Relaxed structures from a DFT study of interstitial H near the interface of pseudomorphic Si0.75Ge0.25 on Si(001)

They can include metastable forms and reference structures, such as a clean host or a free molecule. Learned potentials proposed many of the starting structures, and made any amorphous part.

A periodic cell (Ge30HSi210, net moment 1 μB), relaxed in HSE06:
241
Lattice="12.174 0 0 0 12.174 0 0 0 32.9198" pbc="T T T"
Si 7.915 0.596 0.684
Si 11.564 1.851 0.69
Si 3.038 3.027 0.709
Si 6.679 4.285 0.686
Ge 10.343 5.472 0.712
Si 1.83 6.681 0.706
Si 5.468 7.923 0.704
Ge 9.12 9.132 0.711
Ge 0.63 10.304 0.688
Si 4.27 11.561 0.713
Si 6.106 6.108 2.05
Ge 0.013 0.023 2.085
Si 3.659 1.212 2.077
Ge 7.31 2.441 2.079
Si 10.969 3.63 2.102
Si 2.405 4.847 2.056
Si 9.752 7.308 2.117
Si 1.231 8.475 2.106
Si 4.856 9.736 2.084
Si 8.47 10.978 2.084
Ge 4.247 5.498 3.433
Si 7.91 6.712 3.431
Si 1.864 0.611 3.464
Si 5.468 1.797 3.457
Si 9.163 3.03 3.473
Si 0.6 4.277 3.455
Si 11.581 7.894 3.473
Si 3.038 9.137 3.462
Si 6.668 10.355 3.456
Ge 10.304 11.57 3.495
Si 6.086 0.005 4.835
Ge 8.531 4.881 4.848
Si 3.608 7.321 4.835
Si 7.294 8.52 4.782
Si 10.973 9.71 4.824
Si 2.466 10.976 4.82
Si 9.717 1.247 4.892
Ge 1.205 2.437 4.864
Ge 4.866 3.627 4.872
Si 0.003 6.079 4.852
Si 7.883 0.646 6.219
Si 10.381 5.469 6.247
Si 1.819 6.688 6.219
Ge 5.478 7.89 6.196
Ge 9.133 9.082 6.198
Ge 0.618 10.374 6.219
Si 4.258 11.623 6.195
Si 11.529 1.831 6.269
Si 3.024 3.056 6.279
Si 6.704 4.257 6.257
Si 12.17 0.035 7.641
Si 3.648 1.233 7.61
Si 7.299 2.446 7.614
Si 10.954 3.658 7.634
Si 2.425 4.886 7.617
Si 6.079 6.06 7.615
Si 9.719 7.251 7.615
Si 1.205 8.503 7.578
Ge 4.879 9.792 7.592
Ge 8.537 10.981 7.608
Si 1.83 0.641 8.984
Si 5.465 1.868 8.966
Si 9.12 3.04 8.99
Si 0.609 4.277 8.993
Si 4.26 5.459 8.976
Si 7.899 6.653 8.969
Ge 11.55 7.923 8.999
Ge 3.001 9.153 8.995
Si 6.707 10.362 8.995
Si 10.372 11.584 9.02
Si 1.251 2.467 10.349
Ge 6.101 0.04 10.358
Si 9.725 1.223 10.358
Si 4.866 3.665 10.365
Si 8.481 4.851 10.351
Si 0.023 6.083 10.381
Ge 3.655 7.277 10.403
Ge 7.31 8.508 10.372
Si 10.946 9.77 10.407
Si 2.37 10.997 10.367
Ge 11.586 1.81 11.733
Si 3.046 3.084 11.736
Si 6.681 4.268 11.748
Ge 10.316 5.518 11.732
Si 7.93 0.649 11.763
Si 1.805 6.682 11.788
Si 5.493 7.88 11.793
Si 9.13 9.171 11.774
Si 0.6 10.354 11.761
Ge 4.214 11.589 11.756
Si 3.616 1.277 13.115
Si 7.316 2.466 13.119
Si 2.447 4.878 13.146
Si 9.692 7.348 13.138
Si 1.234 8.536 13.114
Si 8.494 10.993 13.119
Si 0.003 12.147 13.149
Ge 10.954 3.668 13.176
Si 6.091 6.07 13.157
Ge 4.87 9.719 13.183
Si 1.833 0.617 14.474
Ge 5.473 1.837 14.52
Si 9.083 3.087 14.533
Si 0.648 4.272 14.521
Si 4.261 5.482 14.528
Si 7.902 6.711 14.526
Ge 11.555 7.958 14.506
Si 6.725 10.365 14.547
Si 10.312 11.591 14.468
Si 3.006 9.105 14.551
Si 2.462 11 15.833
Ge 9.706 1.234 15.904
Ge 1.23 2.429 15.915
Si 4.872 3.682 15.923
Si 8.506 4.899 15.906
Ge 0.013 6.084 15.933
Si 3.661 7.299 15.912
Si 7.313 8.53 15.903
Si 10.874 9.808 15.852
Si 6.076 12.155 15.921
Si 0.488 10.702 17.017
Si 7.871 0.6 17.302
Si 11.539 1.877 17.306
Si 3.091 3.014 17.3
Si 6.698 4.272 17.28
Si 10.315 5.484 17.294
Si 1.898 6.606 17.305
Si 5.491 7.906 17.268
Si 9.125 9.144 17.282
Si 4.251 11.538 17.275
H 0.911 9.425 17.94
Si 3.672 1.185 18.647
Si 7.296 2.44 18.645
Si 6.094 6.087 18.648
Si 9.739 7.316 18.641
Si 4.871 9.717 18.636
Si 12.145 0.079 18.663
Si 10.936 3.683 18.665
Si 2.465 4.807 18.674
Si 8.507 10.954 18.652
Si 1.343 8.184 18.908
Si 1.837 0.596 20.006
Si 5.485 1.812 20.015
Si 9.122 3.034 20.015
Si 0.61 4.247 20.017
Si 4.279 5.465 20.023
Si 7.92 6.693 20.011
Si 6.69 10.331 20.012
Si 10.342 11.549 20.006
Si 11.537 7.849 20.072
Si 3.115 9.101 20.082
Si 9.739 1.202 21.371
Si 1.218 2.417 21.372
Si 4.879 3.636 21.379
Si 8.522 4.86 21.375
Si 12.169 6.04 21.414
Si 3.69 7.271 21.417
Si 7.309 8.509 21.378
Si 10.966 9.729 21.373
Si 2.437 10.947 21.377
Si 6.091 12.16 21.372
Si 7.918 0.589 22.734
Si 11.566 1.806 22.732
Si 3.045 3.033 22.732
Si 6.703 4.244 22.74
Si 1.833 6.68 22.744
Si 9.138 9.115 22.733
Si 0.614 10.332 22.737
Si 4.266 11.555 22.734
Si 10.34 5.439 22.76
Si 5.509 7.887 22.766
Si 3.655 1.206 24.093
Si 7.311 2.415 24.095
Si 10.955 3.619 24.111
Si 2.439 4.853 24.101
Si 6.107 6.061 24.116
Si 9.744 7.286 24.096
Si 1.223 8.507 24.099
Si 4.877 9.727 24.095
Si 8.528 10.94 24.096
Si 0.002 12.158 24.095
Si 1.828 0.599 25.452
Si 5.481 1.812 25.451
Si 9.131 3.016 25.466
Si 0.611 4.245 25.458
Si 4.266 5.462 25.457
Si 7.929 6.676 25.468
Si 11.569 7.899 25.456
Si 3.049 9.121 25.453
Si 6.7 10.335 25.455
Si 10.352 11.551 25.458
Si 9.741 1.198 26.826
Si 1.221 2.423 26.817
Si 4.875 3.636 26.814
Si 8.53 4.848 26.822
Si 0.002 6.073 26.816
Si 3.656 7.293 26.809
Si 7.31 8.508 26.814
Si 10.96 9.725 26.815
Si 2.439 10.948 26.811
Si 6.089 12.161 26.813
Si 7.91 0.594 28.178
Si 11.57 1.817 28.178
Si 3.049 3.033 28.174
Si 6.696 4.246 28.176
Si 10.352 5.461 28.178
Si 1.831 6.688 28.169
Si 5.481 7.899 28.167
Si 9.133 9.121 28.175
Si 0.614 10.338 28.17
Si 4.261 11.557 28.173
Si 3.655 1.21 29.536
Si 7.301 2.42 29.537
Si 10.962 3.641 29.544
Si 2.44 4.863 29.529
Si 6.081 6.074 29.529
Si 9.736 7.29 29.527
Si 1.224 8.515 29.529
Si 4.874 9.725 29.523
Si 8.522 10.947 29.537
Si 0.008 12.164 29.531
Si 1.83 0.602 30.895
Si 5.475 1.819 30.903
Si 9.126 3.031 30.894
Si 0.62 4.257 30.893
Si 4.258 5.473 30.898
Si 7.903 6.689 30.883
Si 11.565 7.901 30.876
Si 3.055 9.118 30.888
Si 6.691 10.341 30.889
Si 10.353 11.566 30.886
Si 8.495 4.86 32.236
Si 0.021 6.092 32.243
Si 7.274 8.508 32.241
Si 10.954 9.728 32.218
Si 2.476 10.953 32.239
Si 9.744 1.212 32.258
Si 1.222 2.431 32.254
Si 4.857 3.647 32.263
Si 3.651 7.298 32.265
Si 6.087 12.164 32.258

A periodic cell (Ge30HSi210, charge -1), relaxed in HSE06:
241
Lattice="12.174 0 0 0 12.174 0 0 0 32.9198" pbc="T T T"
Si 7.914 0.6 0.684
Si 11.563 1.856 0.69
Si 3.036 3.032 0.709
Si 6.678 4.289 0.686
Ge 10.342 5.476 0.713
Si 1.829 6.685 0.707
Si 5.468 7.928 0.704
Ge 9.119 9.136 0.712
Ge 0.629 10.308 0.689
Si 4.269 11.566 0.713
Ge 0.011 0.026 2.087
Si 3.658 1.216 2.079
Ge 7.308 2.444 2.081
Si 10.968 3.633 2.105
Si 2.404 4.85 2.058
Si 6.104 6.111 2.052
Si 9.75 7.31 2.12
Si 1.229 8.478 2.108
Si 4.854 9.739 2.087
Si 8.468 10.98 2.087
Ge 4.246 5.498 3.437
Si 7.909 6.711 3.436
Si 1.863 0.611 3.468
Si 5.467 1.796 3.461
Si 9.162 3.03 3.477
Si 0.601 4.276 3.46
Si 11.58 7.894 3.477
Si 3.038 9.137 3.467
Si 6.666 10.354 3.461
Ge 10.303 11.569 3.498
Si 6.085 0.003 4.84
Si 3.607 7.32 4.842
Si 7.292 8.517 4.789
Si 10.972 9.708 4.83
Si 2.465 10.975 4.826
Si 9.716 1.245 4.896
Ge 1.206 2.435 4.872
Ge 4.865 3.626 4.878
Ge 8.53 4.88 4.855
Si 0.003 6.077 4.858
Si 7.882 0.642 6.224
Si 1.819 6.682 6.227
Ge 5.477 7.885 6.207
Ge 9.132 9.078 6.205
Ge 0.617 10.369 6.227
Si 4.258 11.618 6.203
Si 11.529 1.824 6.275
Si 3.026 3.049 6.289
Si 6.704 4.253 6.265
Si 10.382 5.463 6.255
Si 12.169 0.029 7.65
Si 3.652 1.225 7.624
Si 7.297 2.44 7.622
Si 10.952 3.648 7.643
Si 2.425 4.878 7.627
Si 6.077 6.052 7.628
Si 9.719 7.245 7.622
Si 1.205 8.497 7.587
Ge 4.877 9.788 7.604
Ge 8.536 10.977 7.616
Si 1.83 0.631 8.995
Si 5.472 1.855 8.985
Si 9.117 3.029 8.999
Si 0.609 4.262 9.002
Si 4.259 5.445 8.992
Si 7.902 6.644 8.978
Ge 11.549 7.915 9.009
Ge 3 9.144 9.008
Si 6.708 10.358 9.007
Si 10.371 11.576 9.031
Ge 6.112 0.029 10.385
Si 9.718 1.213 10.371
Si 1.25 2.453 10.365
Si 4.863 3.647 10.384
Si 8.477 4.839 10.36
Si 0.019 6.069 10.384
Ge 3.656 7.267 10.416
Ge 7.316 8.502 10.378
Si 10.945 9.763 10.42
Si 2.371 10.989 10.382
Ge 11.579 1.797 11.744
Ge 10.314 5.506 11.739
Si 7.945 0.628 11.8
Si 3.045 3.056 11.762
Si 6.681 4.25 11.763
Si 1.799 6.665 11.793
Si 5.501 7.875 11.798
Si 9.129 9.167 11.79
Si 0.6 10.343 11.776
Ge 4.215 11.578 11.773
Si 7.303 2.447 13.145
Si 9.694 7.338 13.143
Si 1.23 8.515 13.12
Si 3.616 1.25 13.154
Ge 10.95 3.657 13.185
Si 2.446 4.863 13.155
Si 6.093 6.062 13.16
Ge 4.892 9.712 13.191
Si 8.509 10.971 13.172
Si 12.167 12.137 13.164
Si 1.819 0.579 14.496
Si 9.082 3.068 14.545
Si 0.647 4.253 14.53
Si 4.263 5.481 14.53
Si 7.904 6.703 14.529
Ge 11.546 7.953 14.517
Si 3.016 9.096 14.53
Si 10.34 11.553 14.526
Ge 5.477 1.79 14.565
Si 6.712 10.392 14.59
Si 2.395 10.93 15.842
Ge 9.695 1.214 15.923
Ge 1.233 2.411 15.927
Si 4.876 3.68 15.914
Si 8.509 4.889 15.912
Ge 0.018 6.074 15.93
Si 3.655 7.299 15.911
Si 7.309 8.527 15.896
Si 10.941 9.776 15.94
Si 5.947 12.101 16.025
Si 7.833 0.573 17.286
Si 11.546 1.828 17.317
Si 3.083 3.082 17.3
Si 6.698 4.263 17.283
Si 10.323 5.468 17.297
Si 1.858 6.713 17.313
Si 5.499 7.9 17.262
Si 9.119 9.13 17.276
Si 0.618 10.37 17.273
Si 3.984 11.468 17.474
H 2.659 11.042 18.465
Si 0.012 0.006 18.65
Si 7.31 2.429 18.639
Si 6.091 6.084 18.642
Si 9.74 7.311 18.644
Si 1.23 8.548 18.638
Si 8.521 10.954 18.647
Si 3.67 1.282 18.671
Si 10.953 3.658 18.663
Si 2.443 4.884 18.663
Si 4.911 9.685 18.666
Si 1.845 0.616 19.992
Si 5.497 1.849 20.02
Si 9.127 3.04 20.01
Si 0.612 4.266 20.015
Si 4.27 5.487 20.021
Si 7.914 6.702 20.006
Si 11.577 7.917 19.994
Si 3.055 9.145 19.997
Si 6.716 10.335 20.016
Si 10.353 11.569 19.998
Si 6.089 -0.001 21.362
Si 9.74 1.214 21.368
Si 1.214 2.43 21.367
Si 4.876 3.663 21.382
Si 8.52 4.872 21.366
Si 0.004 6.096 21.367
Si 3.645 7.315 21.37
Si 7.312 8.519 21.382
Si 10.963 9.742 21.36
Si 2.447 10.967 21.356
Si 7.913 0.606 22.725
Si 11.564 1.833 22.729
Si 3.038 3.05 22.726
Si 6.7 4.27 22.738
Si 10.35 5.481 22.724
Si 1.83 6.695 22.733
Si 5.476 7.913 22.73
Si 9.143 9.129 22.731
Si 0.62 10.355 22.718
Si 4.262 11.57 22.727
Si 0.001 0.003 24.082
Si 3.654 1.224 24.084
Si 7.307 2.434 24.087
Si 10.954 3.655 24.09
Si 2.434 4.87 24.092
Si 6.091 6.095 24.096
Si 9.746 7.304 24.091
Si 1.219 8.527 24.084
Si 4.874 9.744 24.085
Si 8.526 10.957 24.088
Si 1.826 0.614 25.443
Si 5.478 1.829 25.445
Si 9.13 3.045 25.45
Si 0.608 4.263 25.45
Si 4.261 5.481 25.448
Si 11.571 7.915 25.449
Si 3.046 9.136 25.443
Si 6.698 10.349 25.447
Si 10.351 11.569 25.448
Si 7.919 6.698 25.452
Si 6.086 0.002 26.805
Si 9.741 1.22 26.811
Si 1.217 2.437 26.809
Si 4.87 3.653 26.806
Si 8.519 4.868 26.811
Si 0.001 6.089 26.811
Si 3.652 7.309 26.803
Si 7.309 8.524 26.808
Si 10.958 9.742 26.808
Si 2.436 10.962 26.803
Si 7.91 0.61 28.167
Si 11.567 1.831 28.172
Si 3.046 3.046 28.167
Si 6.692 4.26 28.17
Si 10.346 5.476 28.168
Si 1.829 6.7 28.166
Si 5.48 7.912 28.161
Si 9.132 9.135 28.17
Si 0.613 10.351 28.164
Si 4.259 11.569 28.167
Si 0.005 0.002 29.526
Si 3.652 1.222 29.53
Si 7.299 2.432 29.531
Si 10.957 3.655 29.537
Si 2.438 4.874 29.526
Si 6.078 6.086 29.526
Si 9.733 7.302 29.524
Si 1.222 8.527 29.526
Si 4.872 9.737 29.519
Si 8.521 10.962 29.53
Si 1.828 0.611 30.891
Si 5.474 1.828 30.899
Si 9.124 3.04 30.89
Si 0.617 4.266 30.889
Si 4.256 5.481 30.896
Si 7.901 6.698 30.881
Si 11.564 7.909 30.874
Si 3.054 9.127 30.886
Si 6.69 10.351 30.885
Si 10.352 11.575 30.883
Si 8.493 4.867 32.235
Si 0.019 6.099 32.242
Si 7.273 8.516 32.239
Si 10.952 9.736 32.217
Si 2.474 10.961 32.237
Si 9.742 1.219 32.257
Si 1.22 2.438 32.252
Si 4.855 3.654 32.261
Si 3.648 7.305 32.264
Si 6.085 12.172 32.256

A periodic cell (Ge30HSi210, net moment 1 μB), relaxed in HSE06:
241
Lattice="12.174 0 0 0 12.174 0 0 0 32.9198" pbc="T T T"
Si 7.912 0.6 0.686
Si 11.561 1.855 0.692
Si 3.035 3.032 0.71
Si 6.676 4.289 0.688
Ge 10.341 5.475 0.714
Si 1.827 6.684 0.708
Si 5.466 7.927 0.705
Ge 9.117 9.136 0.714
Ge 0.627 10.308 0.69
Si 4.267 11.566 0.715
Ge 0.009 0.026 2.087
Si 3.655 1.215 2.08
Ge 7.306 2.444 2.082
Si 10.966 3.632 2.106
Si 2.402 4.849 2.059
Si 6.102 6.111 2.053
Si 9.748 7.31 2.121
Si 1.227 8.478 2.109
Si 4.852 9.739 2.087
Si 8.466 10.98 2.087
Ge 4.244 5.497 3.437
Si 7.907 6.711 3.436
Si 1.861 0.611 3.468
Si 5.465 1.796 3.461
Si 9.16 3.029 3.477
Si 0.599 4.276 3.46
Si 11.578 7.893 3.477
Si 3.035 9.136 3.467
Si 6.664 10.354 3.461
Ge 10.3 11.568 3.498
Si 6.082 0.003 4.839
Si 3.604 7.319 4.842
Si 7.289 8.516 4.788
Si 10.969 9.707 4.829
Si 2.462 10.975 4.824
Si 9.714 1.245 4.896
Ge 1.203 2.434 4.871
Ge 4.863 3.625 4.877
Ge 8.528 4.879 4.854
Si 0 6.076 4.857
Si 7.88 0.642 6.223
Si 1.816 6.682 6.226
Ge 5.474 7.883 6.205
Ge 9.129 9.076 6.203
Ge 0.614 10.368 6.224
Si 4.255 11.618 6.201
Si 11.526 1.824 6.273
Si 3.024 3.049 6.287
Si 6.701 4.252 6.264
Si 10.379 5.463 6.253
Si 12.166 0.028 7.647
Si 3.649 1.225 7.621
Si 7.295 2.439 7.62
Si 10.95 3.648 7.641
Si 2.422 4.877 7.625
Si 6.073 6.051 7.626
Si 9.715 7.243 7.621
Si 1.2 8.497 7.585
Ge 4.875 9.787 7.6
Ge 8.534 10.976 7.613
Si 1.826 0.631 8.991
Si 5.469 1.855 8.98
Si 9.115 3.029 8.997
Si 0.606 4.263 9
Si 4.255 5.444 8.988
Si 7.897 6.642 8.976
Ge 11.545 7.914 9.006
Ge 2.998 9.143 9.002
Si 6.705 10.355 9.002
Si 10.368 11.575 9.027
Ge 6.109 0.027 10.378
Si 9.718 1.212 10.369
Si 1.245 2.453 10.36
Si 4.859 3.645 10.381
Si 8.474 4.837 10.358
Si 0.017 6.07 10.383
Ge 3.651 7.266 10.41
Ge 7.311 8.501 10.374
Si 10.941 9.762 10.417
Si 2.366 10.987 10.375
Ge 11.577 1.797 11.743
Ge 10.31 5.505 11.736
Si 7.94 0.627 11.794
Si 3.038 3.059 11.756
Si 6.676 4.25 11.759
Si 1.798 6.666 11.791
Si 5.497 7.868 11.792
Si 9.124 9.162 11.786
Si 0.597 10.341 11.771
Ge 4.212 11.577 11.763
Si 3.602 1.246 13.142
Si 7.309 2.447 13.138
Si 9.69 7.335 13.141
Si 1.226 8.517 13.118
Ge 10.947 3.657 13.181
Si 2.441 4.863 13.152
Si 6.09 6.06 13.159
Ge 4.877 9.707 13.178
Si 8.512 10.973 13.164
Si 12.164 12.133 13.159
Si 1.812 0.585 14.498
Ge 5.456 1.821 14.543
Si 9.08 3.072 14.545
Si 0.642 4.256 14.526
Si 4.258 5.481 14.526
Si 7.901 6.698 14.527
Ge 11.544 7.945 14.512
Si 3.015 9.089 14.534
Si 10.338 11.551 14.523
Si 6.713 10.355 14.567
Si 2.397 10.933 15.843
Ge 9.698 1.216 15.915
Ge 1.221 2.415 15.923
Si 4.868 3.689 15.923
Si 8.507 4.89 15.914
Ge 0.015 6.073 15.932
Si 3.653 7.293 15.91
Si 7.311 8.516 15.904
Si 10.93 9.768 15.929
Si 6.05 12.139 15.949
Si 7.857 0.585 17.32
Si 11.544 1.827 17.321
Si 3.07 3.078 17.299
Si 6.695 4.27 17.284
Si 10.322 5.467 17.299
Si 1.859 6.709 17.312
Si 5.492 7.898 17.261
Si 9.12 9.126 17.282
Si 0.603 10.362 17.258
Si 4.117 11.513 17.377
H 2.842 11.071 18.315
Si 0.016 0.003 18.649
Si 9.744 7.308 18.648
Si 1.235 8.547 18.638
Si 3.668 1.277 18.672
Si 7.304 2.444 18.652
Si 10.95 3.658 18.666
Si 2.442 4.883 18.669
Si 6.092 6.088 18.65
Si 4.913 9.69 18.668
Si 8.527 10.946 18.659
Si 1.839 0.633 20.01
Si 5.496 1.843 20.029
Si 9.128 3.043 20.019
Si 0.608 4.269 20.017
Si 4.27 5.484 20.023
Si 7.918 6.701 20.011
Si 11.58 7.922 19.998
Si 3.064 9.128 20.013
Si 6.717 10.34 20.027
Si 10.361 11.565 20.008
Si 6.091 0 21.374
Si 9.741 1.214 21.372
Si 1.211 2.442 21.38
Si 4.873 3.662 21.386
Si 8.52 4.873 21.373
Si 0.003 6.098 21.37
Si 3.65 7.304 21.384
Si 7.31 8.515 21.387
Si 10.962 9.739 21.369
Si 2.451 10.967 21.359
Si 7.917 0.606 22.733
Si 11.561 1.831 22.736
Si 3.04 3.05 22.736
Si 6.7 4.267 22.742
Si 10.35 5.483 22.729
Si 1.825 6.696 22.739
Si 5.478 7.913 22.739
Si 9.14 9.13 22.737
Si 0.619 10.354 22.72
Si 4.264 11.57 22.734
Si 0.003 0.002 24.088
Si 3.653 1.223 24.092
Si 7.308 2.434 24.093
Si 10.955 3.658 24.094
Si 2.433 4.872 24.099
Si 6.09 6.091 24.101
Si 9.744 7.304 24.096
Si 1.22 8.529 24.089
Si 4.873 9.743 24.093
Si 8.526 10.957 24.095
Si 1.826 0.613 25.45
Si 5.479 1.828 25.45
Si 9.131 3.045 25.454
Si 0.607 4.263 25.455
Si 4.261 5.48 25.454
Si 7.918 6.697 25.456
Si 11.569 7.917 25.453
Si 3.045 9.136 25.45
Si 6.698 10.349 25.453
Si 10.353 11.568 25.453
Si 6.086 0.001 26.811
Si 9.742 1.22 26.815
Si 1.217 2.438 26.814
Si 4.87 3.652 26.811
Si 8.519 4.868 26.815
Si 0 6.09 26.814
Si 3.651 7.309 26.809
Si 7.308 8.523 26.813
Si 10.958 9.742 26.814
Si 2.436 10.962 26.81
Si 7.91 0.61 28.17
Si 11.567 1.831 28.176
Si 3.045 3.046 28.171
Si 6.691 4.259 28.174
Si 10.346 5.477 28.172
Si 1.828 6.7 28.171
Si 5.479 7.912 28.166
Si 9.131 9.135 28.174
Si 0.612 10.351 28.17
Si 4.259 11.569 28.172
Si 0.004 0.002 29.53
Si 3.651 1.222 29.534
Si 7.298 2.432 29.534
Si 10.956 3.655 29.54
Si 2.436 4.874 29.529
Si 6.077 6.085 29.529
Si 9.732 7.302 29.527
Si 1.22 8.527 29.53
Si 4.872 9.737 29.523
Si 8.52 10.962 29.534
Si 1.827 0.61 30.894
Si 5.473 1.828 30.902
Si 9.123 3.04 30.893
Si 0.616 4.266 30.892
Si 4.254 5.481 30.899
Si 7.9 6.698 30.883
Si 11.562 7.909 30.877
Si 3.053 9.126 30.889
Si 6.689 10.351 30.888
Si 10.351 11.575 30.886
Si 8.491 4.867 32.237
Si 0.018 6.099 32.245
Si 7.271 8.516 32.241
Si 10.951 9.736 32.219
Si 2.473 10.961 32.24
Si 9.741 1.219 32.259
Si 1.218 2.438 32.254
Si 4.854 3.654 32.263
Si 3.647 7.305 32.267
Si 6.084 12.171 32.258
